Relaxed structures: amorphous Ge26Si17Se34.8Te22.2

A learned potential made each cell by melting and quenching, and set its density. DFT then relaxed only the atoms.

A cell of the glass (Ge21Se28Si14Te18), relaxed in r2SCAN-D3:
81
Lattice="13.6244 0 0 0 13.6244 0 0 0 13.6244" pbc="T T T"
Si 4.381 7.794 0.025
Ge 11.187 9.95 0.045
Se 13.21 4.805 0.15
Ge 5.581 4.887 0.459
Te 3.013 5.704 0.497
Si 11.342 3.608 0.717
Ge 8.3 2.487 1.025
Se 12.635 11.714 1.111
Se 4.35 11.397 1.176
Se 1.467 8.9 1.535
Si 3.716 9.272 1.718
Te 11.808 7.888 1.954
Se 8.449 10.207 1.979
Te 6.509 3.747 2.509
Ge 13.233 10.127 2.99
Te 10.801 3.35 3.153
Ge 9.68 8.585 3.241
Ge 0.833 6.197 3.302
Se 8.297 6.666 3.469
Se 4.457 8.405 3.686
Te 9.064 0.141 3.821
Si 8.679 11.319 3.971
Ge 12.463 4.945 4.354
Te 2.262 11.697 4.419
Te 2.438 4.355 4.65
Te 5.023 1.045 4.765
Se 0.32 1.167 4.863
Se 10.361 10.079 4.966
Si 2.93 9.412 5.121
Se 6.821 11.243 5.288
Te 0.792 8.012 5.415
Si 0.257 3.384 5.514
Si 7.203 13.535 5.578
Si 8.689 6.267 5.691
Se 7.441 4.303 5.962
Te 11.143 6.149 6.299
Ge 4.078 12.433 6.258
Ge 5.529 7.183 6.512
Ge 2.765 6.511 6.591
Ge 3.889 2.312 6.97
Se 7.924 7.955 6.971
Si 0.452 0.704 7.083
Te 4.034 9.361 7.387
Se 12.442 12.912 7.602
Ge 8.068 0.584 7.837
Se 2.621 0.214 7.869
Te 0.322 3.009 8.12
Si 7.056 4.083 8.231
Se 5.992 2.025 8.468
Se 12.31 9.09 8.621
Se 1.68 6.107 8.711
Se 7.168 12.049 8.694
Te 5.502 5.953 9.033
Ge 9.74 6.199 8.986
Ge 9.896 9.805 9.006
Ge 3.256 4.327 9.182
Se 8.823 3.931 9.556
Ge 12.684 13.45 10.02
Te 12.141 5.683 10.142
Ge 12.033 2.965 10.298
Si 12.774 10.255 10.449
Se 0.886 11.693 10.406
Si 6.797 12.701 10.825
Te 8.913 8 10.93
Te 10.722 11.71 10.956
Te 4.282 13.018 11.148
Se 8.024 0.846 11.479
Te 3.573 9.053 11.616
Ge 3.244 4.096 11.767
Se 5.658 3.45 12.127
Si 13.477 2.962 12.32
Ge 10.822 6.594 12.333
Se 13.177 8.893 12.287
Se 7.086 10.901 12.258
Se 2.008 2.156 12.518
Si 4.841 11.053 12.56
Ge 6.443 1.294 13.33
Se 9.492 4.437 13.309
Ge 1.063 10.744 13.314
Se 11.979 1.575 13.457
Se 6.53 7.054 13.603

A cell of the glass (Ge21Se28Si14Te18), relaxed in r2SCAN-D3:
81
Lattice="13.6244 0 0 0 13.6244 0 0 0 13.6244" pbc="T T T"
Si 4.94 4.291 0.006
Se 4.332 9.271 0.023
Si 1.358 12.394 0.013
Si 8.809 3.747 0.055
Te 11.065 12.366 0.297
Se 6.672 0.926 0.355
Te 8.56 11.37 0.982
Si 9.177 7.089 1.662
Si 3.341 2.729 1.836
Se 7.024 7.706 1.904
Te 11.026 8.758 2.05
Se 8.849 3.22 2.285
Se 4.683 4.546 2.27
Se 4.301 0.772 2.605
Te 1.034 11.926 2.59
Ge 13.268 7.387 2.686
Ge 11.995 12.647 2.706
Se 1.295 2.603 2.802
Ge 9.573 5.289 3.17
Te 12.153 4.997 3.536
Se 11.817 1.178 3.598
Se 3.355 8.431 3.586
Ge 2.2 0.579 3.661
Te 10.995 11.247 4.659
Ge 7.955 11.352 5.049
Se 13.593 8.438 5.132
Te 8.277 0.468 5.288
Si 2.119 7.652 5.349
Te 4.991 11.732 5.253
Si 4.529 9.27 5.352
Se 1.963 5.424 5.513
Ge 8.709 5.673 5.456
Se 6.625 8.417 5.525
Ge 10.964 0.113 5.635
Te 4.876 2.979 5.623
Te 10.19 7.852 5.732
Ge 12.603 6.225 6.033
Ge 1.958 0.503 6.153
Te 0.219 2.46 6.417
Ge 6.381 6.138 6.351
Te 9.952 3.8 6.781
Te 0.647 12.055 6.769
Se 3.182 8.67 7.115
Ge 3.881 4.913 7.224
Si 3.923 1.378 7.304
Ge 7.505 1.787 7.589
Ge 12.554 0.388 7.77
Te 8.492 11.08 7.832
Ge 9.277 8.537 8.116
Ge 5.606 11.287 8.05
Se 5.479 0.125 8.536
Ge 0.625 3.838 8.764
Te 7.631 6.587 8.952
Se 12.992 9.261 9.021
Se 9.339 0.952 9.057
Si 9.586 4.875 9.073
Te 3.149 2.84 9.209
Se 11.513 5.991 9.68
Si 11.078 8.254 9.694
Se 12.915 2.58 10.331
Ge 9.065 2.853 10.42
Se 11.755 12.608 10.43
Ge 0.349 0.384 10.672
Se 6.704 3.055 10.72
Se 2.497 10.463 10.695
Si 12.487 10.565 10.914
Te 6.42 11.246 11.074
Se 10.682 9.3 11.672
Ge 2.848 7.971 11.986
Si 4.222 11.042 12.173
Se 5.072 6.102 12.306
Si 0.766 10.451 12.328
Se 10.21 2.406 12.445
Ge 8.116 13.142 12.551
Si 6.739 2.968 13.006
Te 9.654 6.041 13.057
Ge 6.632 8.032 13.069
Se 0.101 0.58 13.237
Se 3.072 3.02 13.211
Se 3.544 12.95 13.181
Se 0.744 8.424 13.331

A cell of the glass (Ge21Se28Si13Te18), relaxed in r2SCAN-D3:
80
Lattice="13.5781 0 0 0 13.5781 0 0 0 13.5781" pbc="T T T"
Se 12.256 5.656 0.016
Se 5.288 1.203 0.253
Se 5.768 7.6 0.307
Te 2.135 8.461 0.412
Te 11.66 1.778 1.01
Ge 4.036 4.996 1.207
Ge 7.426 9.586 1.337
Te 9.02 7.437 1.771
Ge 9.097 2.634 1.926
Ge 11.184 9.216 1.899
Se 9.656 11.25 2.029
Se 2.665 12.884 1.993
Si 3.954 1.269 2.064
Ge 3.962 7.42 2.093
Te 2.379 3.212 2.285
Ge 12.467 4.009 2.532
Te 6.24 4.171 2.846
Se 13.166 11.647 3.116
Se 10.137 4.13 3.682
Se 5.291 0.751 3.82
Ge 0.991 13.441 3.772
Te 0.714 6.512 4.042
Te 5.15 10.341 3.999
Si 3.942 12.461 3.995
Ge 13.296 2.039 4.136
Ge 8.28 5.856 4.241
Si 9.765 11.223 4.323
Se 11.211 0.947 4.79
Si 11.749 12.318 4.778
Ge 4.73 4.773 4.987
Se 9.975 9.037 4.994
Ge 3.306 8.591 5.108
Te 7.993 12.69 5.233
Ge 2.227 4.776 5.496
Se 2.374 12.677 5.59
Te 5.655 7.155 5.716
Si 13.34 7.366 6.215
Te 0.949 2.684 6.332
Ge 7.827 2.7 6.273
Ge 11.812 9.273 6.553
Se 8.515 5.102 6.831
Se 5.335 3.344 6.861
Te 12.008 5.486 7.098
Te 12.492 11.712 7.07
Se 2.642 9.467 7.351
Te 6.854 9.442 7.637
Se 2.649 5.644 7.731
Se 5.527 13.081 7.686
Si 1.454 7.596 7.781
Ge 6.298 5.554 7.915
Ge 7.894 12.281 7.908
Ge 11.245 1.8 8.476
Se 10.71 8.892 8.64
Te 8.575 1.559 8.714
Se 1.782 0.676 8.773
Si 11.888 7.025 9.079
Se 0.413 7.619 9.857
Si 4.893 13.104 9.857
Si 6.163 9.417 10.019
Te 2.552 12.175 10.039
Se 0.418 3.848 10.215
Se 5.03 1.797 10.334
Ge 11.604 3.511 10.367
Se 10.434 5.805 10.354
Se 4.165 8.368 10.515
Si 0.7 1.622 10.565
Te 12.049 0.42 10.77
Se 7.921 8.277 10.972
Si 6.085 11.509 11.142
Se 8.215 12.07 11.724
Si 3.93 2.211 12.274
Se 4.239 4.476 12.44
Se 1.805 1.368 12.583
Ge 8.592 9.859 12.627
Si 4.239 8.904 12.738
Te 11.181 9.355 12.653
Ge 11.19 3.612 12.809
Ge 10.163 6.673 12.894
Se 4.81 11.105 13.036
Te 8.639 4.07 13.154

A cell of the glass (Ge21Se28Si14Te18), relaxed in r2SCAN-D3:
81
Lattice="13.6244 0 0 0 13.6244 0 0 0 13.6244" pbc="T T T"
Te 5.32 10.98 0.156
Ge 11.256 3.567 0.37
Si 13.481 7.016 0.391
Ge 1.587 10.443 0.352
Ge 0.466 0.468 0.511
Si 8.334 7.341 0.507
Se 13.068 11.795 0.583
Se 11.767 8.347 0.935
Si 3.298 12.048 1.031
Ge 7.256 12.769 1.18
Se 6.021 1.296 1.26
Te 13.562 4.716 1.336
Se 7.7 5.341 1.546
Te 1.951 8.01 1.535
Se 8.272 9.282 1.643
Te 10.374 0.479 2.931
Te 0.847 1.561 2.914
Te 3.922 12.394 3.427
Ge 10.226 3.561 3.479
Ge 9.871 9.029 3.608
Se 10.122 6.214 3.713
Se 13.509 10.376 3.824
Si 1.181 8.508 3.936
Ge 9.922 11.844 4.363
Se 7.878 2.965 4.469
Se 0.072 6.667 4.689
Ge 1.947 13.543 4.655
Ge 12.289 0.902 4.758
Te 3.463 8.733 4.882
Te 7.575 8.646 5.302
Si 8.858 6.494 5.574
Se 7.912 12.518 5.603
Se 11.482 3.065 5.679
Ge 0.575 11.705 5.81
Si 7.556 4.605 6.069
Se 5.389 5.304 6.129
Ge 9.279 1.715 6.259
Si 2.714 1.273 6.543
Se 5.001 1.443 6.57
Se 2.147 3.506 6.62
Se 11.357 9.004 6.573
Si 13.122 7.549 6.735
Te 11.495 12.474 6.658
Ge 2.284 10.012 6.794
Si 4.378 3.553 7.244
Si 10.253 7.15 7.344
Te 4.348 11.226 7.711
Ge 8.88 11.76 7.71
Se 12.1 5.887 7.931
Se 8.327 3.633 7.981
Se 1.192 8.26 8.071
Ge 7.316 9.774 8.081
Te 1.694 -0.001 8.451
Se 8.246 0.083 9.009
Ge 13.584 1.998 9.153
Te 8.8 7.783 9.339
Se 4.472 3.826 9.468
Ge 6.735 4.799 9.685
Se 0.464 10.941 10.462
Ge 4.246 11.263 10.602
Ge 11.143 8.558 10.66
Se 6.774 10.745 10.696
Te 11.775 0.599 10.758
Te 3.55 8.653 10.775
Si 7.286 12.98 10.965
Se 5.307 0.582 11.077
Te 1.271 3.058 11.259
Se 10.277 10.725 11.472
Te 7.949 3.294 11.824
Te 11.085 5.093 11.817
Se 0.398 7.265 11.806
Si 1.432 9.344 11.793
Ge 12.308 11.825 11.754
Te 6.46 7.345 12.418
Ge 12.906 2.186 12.651
Si 5.928 2.013 12.771
Ge 10.331 7.39 12.773
Se 8.587 13.377 12.755
Se 4.579 3.886 13.066
Si 6.582 4.991 13.202
Se 2.653 0.112 13.275

A cell of the glass (Ge21Se28Si14Te18), relaxed in r2SCAN-D3:
81
Lattice="13.6244 0 0 0 13.6244 0 0 0 13.6244" pbc="T T T"
Se 10.894 8.242 0.196
Si 0.634 12.649 0.483
Te 5.547 7.79 0.609
Si 12.251 6.523 0.688
Si 10.443 12.337 0.805
Se 10.888 4.66 0.933
Ge 8.878 6.076 1.238
Se 0.668 1.154 1.296
Te 8.624 10.654 1.397
Se 2.611 11.889 1.417
Te 9.91 1.055 1.483
Se 3.139 4.933 1.498
Te 12.556 11.417 1.846
Te 7.052 4.093 1.974
Si 5.163 5.833 2.108
Ge 11.126 8.849 2.628
Si 2.267 0.177 2.654
Se 4.08 1.549 2.655
Se 13.15 7.038 2.715
Si 2.975 3.486 3.26
Ge 11.531 5.284 3.679
Te 9.288 7.069 3.707
Se 0.762 3.243 3.838
Ge 8.452 11.46 3.864
Se 4.65 11.048 3.999
Se 7.226 13.574 4.118
Se 1.007 9.738 4.392
Te 4.952 6.729 4.457
Ge 7.513 4.541 4.774
Te 9.718 2.881 4.913
Se 1.715 13.349 4.871
Si 2.598 11.214 4.964
Te 10.682 12.493 5.071
Ge 4.141 4.347 5.176
Se 5.924 2.919 5.696
Ge 5.734 12.398 5.843
Ge 8.72 0.609 6.126
Si 0.505 3.903 6.06
Se 12.698 5.703 6.132
Ge 7.637 10.552 6.075
Se 11.302 8.895 6.283
Ge 0.034 9.521 6.724
Si 9.933 10.681 6.755
Se 3.32 10.452 7.121
Te 12.855 2.047 7.157
Ge 10.933 4.054 7.16
Ge 2.196 8.033 7.164
Te 2.642 4.433 7.269
Te 6.819 8.409 7.375
Ge 8.93 6.655 7.557
Te 13.441 11.916 7.874
Se 6.477 1.499 8.791
Si 2.076 11.443 8.844
Te 7.692 4.78 8.99
Te 9.486 11.33 9.108
Ge 5.696 12.816 9.183
Se 3.134 13.417 9.359
Se 2.592 7.738 9.57
Ge 6.95 10.204 9.554
Se 0.134 4.622 9.705
Ge 9.969 7.494 9.796
Ge 11.639 3.273 9.965
Te 12.495 8.566 10.001
Si 2.171 9.785 10.53
Ge 5.901 5.455 10.831
Si 6.779 1.735 11.024
Si 12.828 6.211 10.972
Se 10.619 5.582 11.2
Se 8.891 2.54 11.518
Te 8.294 8.689 11.494
Se 3.996 10.454 11.74
Se 5.307 3.289 11.813
Se 0.477 12.294 11.872
Te 6.377 13.035 11.897
Ge 3.38 12.869 11.954
Se 12.327 2.204 12.123
Ge 0.367 9.741 12.206
Se 10.47 12.555 12.167
Si 10.369 1.188 12.62
Ge 7.345 6.502 12.764
Se 0.391 6.184 12.933

A cell of the glass (Ge21Se28Si13Te18), relaxed in r2SCAN-D3:
80
Lattice="13.5781 0 0 0 13.5781 0 0 0 13.5781" pbc="T T T"
Ge 11.258 6.171 0.061
Se 7.12 3.305 0.218
Te 9.852 11.667 0.268
Te 1.615 12.144 0.312
Se 2.765 2.285 0.707
Se 2.881 8.524 0.666
Ge 6.044 12.852 0.71
Si 8.339 0.011 0.823
Te 8.243 7.389 0.781
Te 12.454 9.112 0.867
Se 5.956 10.476 0.91
Se 4.798 5.201 1.683
Se 10.728 4.519 1.836
Si 0.098 11.029 2.002
Ge 2.182 0.353 2.1
Si 3.607 3.422 2.467
Ge 0.74 5.799 2.533
Ge 4.535 13.426 2.642
Ge 7.448 3.004 2.664
Ge 1.982 7.979 2.804
Se 8.668 0.878 2.889
Te 12.199 12.67 3.122
Si 12.064 5.43 3.37
Te 7.763 7.391 3.48
Se 5.014 2.004 3.72
Se 1.919 4.147 3.843
Ge 5.464 6.156 3.79
Se 1.152 10.01 3.784
Ge 0.496 0.83 4.006
Te 4.911 11.382 4.218
Te 11.324 7.661 4.485
Te 3.631 7.685 4.759
Se 11.981 4.014 5.157
Ge 8.313 4.074 5.419
Ge 7.012 12.357 5.643
Se 1.808 12.955 5.636
Te 5.773 4.776 5.94
Ge 0.196 8.029 5.971
Si 11.116 5.802 6.304
Se 8.597 1.76 6.493
Ge 5.73 8.671 6.878
Se 12.669 1.084 7.238
Te 2.717 2.91 7.22
Si 1.373 0.836 7.291
Se 9.14 5.628 7.276
Se 7.481 10.388 7.292
Se 5.395 13.536 7.301
Te 12.808 10.177 7.415
Te 3.46 10.141 7.624
Se 12.721 6.398 7.785
Si 7.184 1.156 8.102
Ge 11.145 8.256 8.535
Se 5.464 7.122 9.011
Ge 5.999 11.583 9.051
Si 12.473 2.012 9.294
Si 3.641 8.452 9.489
Se 10.282 2.328 9.602
Se 6.461 2.701 9.632
Se 8.167 13.163 9.56
Te 2.034 0.002 9.694
Se 1.862 7.004 9.665
Ge 0.615 10.673 9.692
Ge 2.509 2.834 9.911
Se 0.158 3.703 10.051
Ge 13.111 0.277 10.793
Se 11.932 8.084 10.878
Si 0.591 8.469 10.913
Te 7.972 9.359 10.945
Se 12.294 11.656 10.857
Si 7.067 1.004 11.076
Se 4.07 9.541 11.396
Ge 5.884 7.734 11.515
Se 10.407 4.976 11.744
Ge 10.5 2.628 11.984
Te 5.022 13.429 11.96
Si 8.42 1.731 12.841
Te 12.488 1.316 13.098
Si 0.887 8.06 13.26
Te 0.625 5.495 13.497
Ge 7.999 9.881 13.478
